Relaxed structures: Pm-3m MgPd(111) on R-3m SrUO4(01-12)

3 cells of MgPd(111) on 2 of SrUO4(01-12), with [11-2] along [20-2-1]; the film is strained by +1.5% and −1.2% in the plane and +0.2% along its normal. The learned potential PET-MAD placed the film on the substrate, for up to three pairs of terminations. DFT then relaxed up to 6 Å on each side of the interface, with the rest of the substrate held and the rest of the film rigid, and the same atoms of each slab alone.

The interface (21 Mg, 48 O, 21 Pd, 12 Sr and 12 U atoms), relaxed in r2SCAN+rVV10:
114
Lattice="3.9047 6.5825 0 -3.9047 6.5825 0 0 0 44.8" pbc="T T F"
O -1.603 3.19 6.776
O -1.603 9.772 6.776
O -0.003 5.771 6.96
O -0.003 12.354 6.96
Sr -1.888 7.264 7.63
Sr 2.016 7.264 7.63
U -0.006 4 7.771
U -0.006 10.582 7.771
O 0.143 2.129 8.419
O 0.143 8.711 8.419
O -2.036 4.869 8.613
O 1.869 4.87 8.613
O -0.073 4.336 10.055
O -0.073 10.918 10.055
O -1.951 7.03 10.18
O 1.953 7.03 10.18
Sr -0.017 1.91 10.908
U -1.986 5.21 10.918
U 1.918 5.21 10.918
Sr -0.017 8.492 10.908
O -1.996 3.365 11.599
O 1.909 3.365 11.599
O 0 6.086 11.806
O 0 12.669 11.806
O -1.952 5.555 13.2
O 1.952 5.555 13.2
O 0 1.671 13.415
O 0 8.254 13.415
U 0 6.399 14.091
Sr -1.952 9.691 14.091
Sr 1.952 9.691 14.091
U 0 12.982 14.091
O 0 4.545 14.767
O 0 11.128 14.767
O -1.952 7.244 14.983
O 1.952 7.244 14.983
O 0 0.13 16.377
O 0 6.713 16.377
O -1.952 9.412 16.592
O 1.952 9.412 16.592
Sr 0 4.266 17.268
U -1.952 7.558 17.268
U 1.952 7.558 17.268
Sr 0 10.849 17.268
O -1.952 5.703 17.944
O 1.952 5.703 17.944
O 0 1.82 18.16
O 0 8.402 18.16
O -1.972 7.852 19.588
O 1.972 7.96 19.683
O -0.009 10.613 19.736
O -0.05 3.978 19.883
U 0.031 2.086 20.44
U -0.022 8.723 20.376
Sr -1.985 5.449 20.549
Sr 1.925 5.483 20.464
O 0.002 0.27 21.234
O -0.06 6.949 21.276
O -1.788 9.476 21.533
O 1.291 9.513 21.907
O -0.151 2.669 22.766
O 1.753 5.329 22.88
O -1.988 5.384 23.161
U 1.7 3.396 23.567
Sr 3.689 6.666 23.678
Sr -0.045 6.714 23.787
U -2.017 3.557 23.919
O -0.285 10.472 24.212
O -2.138 8.032 24.543
O 1.756 8.237 24.661
O 0.303 4.318 24.862
O -2.216 4.092 26.08
Mg -2.248 7.435 26.416
Mg 1.049 4.674 26.618
Mg 1.319 8.78 26.567
Pd -0.262 11.251 27.442
Pd 0.028 2.429 27.81
Pd -0.023 6.858 27.755
Mg -1.548 4.634 27.961
Mg 2.608 6.812 28.401
Mg -1.263 9.11 28.505
Pd -2.584 6.822 29.209
Pd 1.206 4.659 29.281
Pd 1.328 9.033 29.318
Mg -0.04 11.25 30.157
Mg -0.02 2.433 30.311
Mg -0.048 6.846 30.303
Pd -1.357 4.646 31.028
Pd 2.551 6.821 31.141
Pd -1.333 9.05 31.165
Mg 1.239 4.644 32.026
Mg -2.666 6.838 32.026
Mg 1.239 9.033 32.026
Pd -0.063 2.45 32.935
Pd -0.063 6.838 32.935
Pd -0.063 11.227 32.935
Mg -1.387 4.644 33.847
Mg 2.518 6.838 33.847
Mg -1.387 9.032 33.847
Pd 1.203 4.644 34.71
Pd -2.702 6.838 34.71
Pd 1.203 9.032 34.71
Mg -0.115 2.45 35.598
Mg -0.115 6.838 35.598
Mg -0.115 11.226 35.598
Pd -1.434 4.646 36.585
Pd 2.471 6.84 36.585
Pd -1.434 9.034 36.585
Mg 1.16 4.646 37.48
Mg -2.745 6.84 37.48
Mg 1.16 9.034 37.48
Pd -0.172 2.451 38.103
Pd -0.172 6.84 38.103
Pd -0.172 11.228 38.103

The strained slab of Pm-3m MgPd(111) alone (21 Mg and 21 Pd atoms), relaxed in r2SCAN+rVV10:
42
Lattice="3.9047 6.5825 0 -3.9047 6.5825 0 0 0 25.6" pbc="T T F"
Mg 1.329 4.635 7.077
Mg -2.577 6.832 7.077
Mg 1.325 9.023 7.077
Pd 0.024 2.442 8.057
Pd 0.025 6.83 8.058
Pd 0.025 11.218 8.057
Mg -1.287 4.635 8.803
Mg 2.618 6.83 8.805
Mg -1.287 9.024 8.807
Pd 1.31 4.635 9.769
Pd -2.594 6.828 9.769
Pd 1.312 9.023 9.769
Mg -0.015 2.44 10.685
Mg -0.015 6.829 10.685
Mg -0.015 11.216 10.685
Pd -1.333 4.634 11.56
Pd 2.572 6.828 11.56
Pd -1.333 9.022 11.561
Mg 1.25 4.633 12.473
Mg -2.655 6.827 12.473
Mg 1.25 9.021 12.473
Pd -0.052 2.439 13.381
Pd -0.052 6.827 13.381
Pd -0.052 11.216 13.381
Mg -1.375 4.633 14.294
Mg 2.529 6.827 14.294
Mg -1.375 9.021 14.294
Pd 1.214 4.633 15.157
Pd -2.691 6.827 15.157
Pd 1.214 9.021 15.157
Mg -0.104 2.439 16.045
Mg -0.104 6.827 16.045
Mg -0.104 11.215 16.045
Pd -1.422 4.635 17.031
Pd 2.482 6.829 17.031
Pd -1.422 9.023 17.031
Mg 1.171 4.635 17.926
Mg -2.734 6.829 17.926
Mg 1.171 9.023 17.926
Pd -0.161 2.44 18.55
Pd -0.161 6.829 18.55
Pd -0.161 11.217 18.55

The interface (21 Mg, 48 O, 21 Pd, 12 Sr and 12 U atoms), relaxed in r2SCAN+rVV10:
114
Lattice="3.9047 6.5825 0 -3.9047 6.5825 0 0 0 44.8" pbc="T T F"
O -1.603 3.19 6.883
O -1.603 9.772 6.883
O -0.003 5.771 7.068
O -0.003 12.354 7.068
Sr -1.888 7.264 7.738
Sr 2.016 7.264 7.738
U -0.006 4 7.878
U -0.006 10.582 7.878
O 0.143 2.129 8.527
O 0.143 8.711 8.527
O -2.036 4.869 8.72
O 1.869 4.87 8.72
O -0.073 4.336 10.162
O -0.073 10.918 10.162
O -1.951 7.03 10.287
O 1.953 7.03 10.287
Sr -0.017 1.91 11.016
U -1.986 5.21 11.026
U 1.918 5.21 11.026
Sr -0.017 8.492 11.016
O -1.996 3.365 11.707
O 1.909 3.365 11.707
O 0 6.086 11.913
O 0 12.669 11.913
O -1.952 5.555 13.307
O 1.952 5.555 13.307
O 0 1.671 13.523
O 0 8.254 13.523
U 0 6.399 14.198
Sr -1.952 9.691 14.198
Sr 1.952 9.691 14.198
U 0 12.982 14.198
O 0 4.545 14.874
O 0 11.128 14.874
O -1.952 7.244 15.09
O 1.952 7.244 15.09
O 0 0.13 16.484
O 0 6.713 16.484
O -1.952 9.412 16.7
O 1.952 9.412 16.7
Sr 0 4.266 17.376
U -1.952 7.558 17.376
U 1.952 7.558 17.376
Sr 0 10.849 17.376
O -1.952 5.703 18.052
O 1.952 5.703 18.052
O 0 1.82 18.267
O 0 8.402 18.267
O 1.951 7.842 19.661
O -1.952 7.885 19.697
O 0.013 4.015 19.877
O 0.006 10.58 19.882
U -0.031 2.164 20.542
U 0.043 8.716 20.533
Sr 1.962 5.438 20.559
Sr -1.96 5.451 20.573
O -0.029 0.34 21.306
O 0.022 6.877 21.281
O 1.979 9.552 21.417
O -1.937 9.571 21.498
O 0.089 9.081 22.943
O -0.057 2.623 23.059
O 1.935 5.14 23.142
O -2.066 5.193 23.056
U -1.89 9.809 23.644
Sr -0.062 0.104 23.747
Sr -0.015 6.568 23.738
U -2 3.383 23.881
O -1.921 7.994 24.234
O 1.963 8.096 24.891
O 0.014 10.715 24.992
O -0.505 4.417 25.104
Pd 0.737 3.125 26.36
Pd -3.235 5.814 26.467
Pd 0.248 7.766 26.477
Mg 2.859 7.82 26.821
Mg -0.698 5.344 26.898
Mg -0.64 10.168 26.86
Pd -2.074 7.776 27.948
Pd 1.807 5.59 28.025
Pd 1.795 9.962 28.15
Mg 0.518 3.361 28.916
Mg 0.461 7.757 28.965
Mg 0.484 12.203 28.957
Pd -0.823 5.555 29.773
Pd 3.072 7.789 29.771
Pd -0.82 9.984 29.764
Mg 1.76 5.582 30.709
Mg -2.141 7.779 30.689
Mg 1.756 9.973 30.749
Pd 0.433 3.391 31.612
Pd 0.433 7.78 31.612
Pd 0.433 12.168 31.612
Mg -0.868 5.585 32.52
Mg 3.036 7.78 32.52
Mg -0.868 9.974 32.52
Pd 1.719 5.585 33.414
Pd -2.186 7.779 33.414
Pd 1.719 9.974 33.414
Mg 0.405 3.391 34.288
Mg 0.405 7.779 34.288
Mg 0.405 12.167 34.288
Pd -0.911 5.585 35.216
Pd 2.994 7.78 35.216
Pd -0.911 9.974 35.216
Mg 1.685 5.587 36.167
Mg -2.22 7.781 36.167
Mg 1.685 9.975 36.167
Pd 0.369 3.394 36.906
Pd 0.369 7.782 36.906
Pd 0.369 12.171 36.906
Mg -0.934 5.588 37.94
Mg 2.971 7.783 37.94
Mg -0.934 9.977 37.94

The strained slab of Pm-3m MgPd(111) alone (21 Mg and 21 Pd atoms), relaxed in r2SCAN+rVV10:
42
Lattice="3.9047 6.5825 0 -3.9047 6.5825 0 0 0 25.6" pbc="T T F"
Pd 0.561 3.395 7.046
Pd 0.561 7.783 7.046
Pd 0.561 12.172 7.046
Mg -0.776 5.589 7.62
Mg 3.129 7.783 7.62
Mg -0.776 9.977 7.62
Pd 1.818 5.589 8.569
Pd -2.087 7.783 8.569
Pd 1.818 9.977 8.569
Mg 0.49 3.394 9.538
Mg 0.49 7.782 9.538
Mg 0.49 12.17 9.538
Pd -0.826 5.588 10.426
Pd 3.079 7.782 10.426
Pd -0.826 9.976 10.426
Mg 1.761 5.587 11.297
Mg -2.143 7.781 11.297
Mg 1.761 9.976 11.297
Pd 0.435 3.392 12.221
Pd 0.435 7.781 12.221
Pd 0.435 12.169 12.221
Mg -0.867 5.587 13.129
Mg 3.038 7.781 13.129
Mg -0.867 9.975 13.129
Pd 1.72 5.586 14.023
Pd -2.185 7.78 14.023
Pd 1.72 9.975 14.023
Mg 0.406 3.392 14.897
Mg 0.406 7.78 14.897
Mg 0.406 12.169 14.897
Pd -0.91 5.586 15.825
Pd 2.995 7.781 15.825
Pd -0.91 9.975 15.825
Mg 1.686 5.588 16.776
Mg -2.219 7.782 16.776
Mg 1.686 9.976 16.776
Pd 0.371 3.395 17.515
Pd 0.371 7.784 17.515
Pd 0.371 12.172 17.515
Mg -0.932 5.589 18.549
Mg 2.973 7.784 18.549
Mg -0.932 9.978 18.549
